Relaxed structures: P63/mmc Ti(10-11) on P63/mmc Ru(10-10)

3 cells of Ti(10-11) on 4 of Ru(10-10), with [01-1-1] along [2-42-3]; the film is strained by +2.1% and −2.9% in the plane and +0.7% along its normal. The learned potential PET-MAD placed the film on the substrate, for up to three pairs of terminations. DFT then relaxed up to 6 Å on each side of the interface, with the rest of the substrate held and the rest of the film rigid, and the same atoms of each slab alone.

The interface (Ru40Ti36), relaxed in r2SCAN+rVV10:
76
Lattice="5.3983 4.2669 0 -5.3983 4.2669 0 0 0 36" pbc="T T F"
Ru -2.698 3.196 6.533
Ru 0.001 3.196 6.533
Ru 2.7 3.196 6.533
Ru 0.001 7.463 6.533
Ru -4.047 5.33 7.195
Ru -1.348 5.33 7.195
Ru 1.352 5.33 7.195
Ru 4.051 5.33 7.195
Ru -1.35 3.199 8.719
Ru 1.349 3.199 8.719
Ru -1.35 7.466 8.719
Ru 1.349 7.466 8.719
Ru 0 1.065 9.488
Ru -2.699 5.332 9.488
Ru 0 5.332 9.488
Ru 2.699 5.332 9.488
Ru -2.7 3.2 11.073
Ru -0.001 3.2 11.073
Ru 2.698 3.2 11.073
Ru -0.001 7.466 11.073
Ru -4.05 5.332 11.849
Ru -1.351 5.342 11.849
Ru 1.348 5.334 11.849
Ru 4.047 5.324 11.85
Ru -1.347 3.199 13.377
Ru 1.355 3.199 13.411
Ru 4.048 3.199 13.449
Ru 1.334 7.466 13.412
Ru -0.015 1.054 14.146
Ru -2.689 5.345 14.147
Ru -0.015 5.344 14.146
Ru 2.709 5.319 14.147
Ru -2.712 3.199 15.62
Ru 0.015 3.199 15.651
Ru 2.706 3.198 15.803
Ru -0.019 7.465 15.816
Ru 1.333 1.056 16.478
Ru 1.333 5.34 16.478
Ru -1.336 1.168 16.556
Ru -1.336 5.229 16.556
Ti -2.824 3.196 18.06
Ti 0.142 3.197 18.156
Ti 2.702 4.561 18.357
Ti -2.697 6.096 18.36
Ti 0.141 0.295 18.532
Ti 0.142 6.096 18.533
Ti -1.408 1.808 20.428
Ti -1.407 4.583 20.43
Ti 4.019 3.195 20.555
Ti -3.912 3.196 20.685
Ti 1.399 1.81 20.758
Ti 1.4 4.58 20.758
Ti -0.153 0.347 22.665
Ti -0.191 3.196 22.688
Ti -0.152 6.043 22.664
Ti 2.703 3.195 22.977
Ti -2.696 4.617 22.977
Ti 2.703 6.04 22.977
Ti 1.072 1.774 24.909
Ti 1.072 4.618 24.909
Ti 1.072 7.463 24.909
Ti -1.441 3.197 25.196
Ti 3.957 4.619 25.196
Ti -1.441 6.041 25.196
Ti 2.36 3.194 27.144
Ti -3.038 4.616 27.144
Ti 2.36 6.038 27.144
Ti -0.151 1.774 27.487
Ti -0.151 4.619 27.487
Ti -0.151 7.463 27.487
Ti -1.817 3.194 29.223
Ti 3.582 4.616 29.223
Ti -1.817 6.038 29.223
Ti 1.04 3.199 29.525
Ti -4.358 4.621 29.525
Ti 1.04 6.044 29.525

The strained slab of P63/mmc Ti(10-11) alone (Ti36), relaxed in r2SCAN+rVV10:
36
Lattice="5.3983 4.2669 0 -5.3983 4.2669 0 0 0 25.6" pbc="T T F"
Ti -2.69 3.186 7.175
Ti 2.709 4.608 7.175
Ti -2.689 6.031 7.175
Ti 0.21 0.343 7.472
Ti 0.209 3.188 7.47
Ti 0.21 6.032 7.472
Ti -1.474 1.765 9.279
Ti 3.924 3.187 9.279
Ti -1.474 4.609 9.279
Ti 1.387 1.766 9.562
Ti -4.011 3.188 9.562
Ti 1.387 4.611 9.562
Ti -0.174 0.344 11.54
Ti -0.174 3.188 11.539
Ti -0.174 6.033 11.54
Ti 2.702 3.188 11.833
Ti -2.696 4.611 11.833
Ti 2.702 6.033 11.833
Ti 1.072 1.767 13.766
Ti 1.072 4.612 13.766
Ti 1.072 7.456 13.766
Ti -1.442 3.19 14.053
Ti 3.957 4.612 14.053
Ti -1.442 6.035 14.053
Ti 2.359 3.187 16
Ti -3.039 4.609 16
Ti 2.359 6.032 16
Ti -0.152 1.767 16.343
Ti -0.152 4.612 16.343
Ti -0.152 7.456 16.343
Ti -1.817 3.187 18.079
Ti 3.581 4.609 18.079
Ti -1.817 6.032 18.079
Ti 1.04 3.192 18.382
Ti -4.359 4.615 18.382
Ti 1.04 6.037 18.382
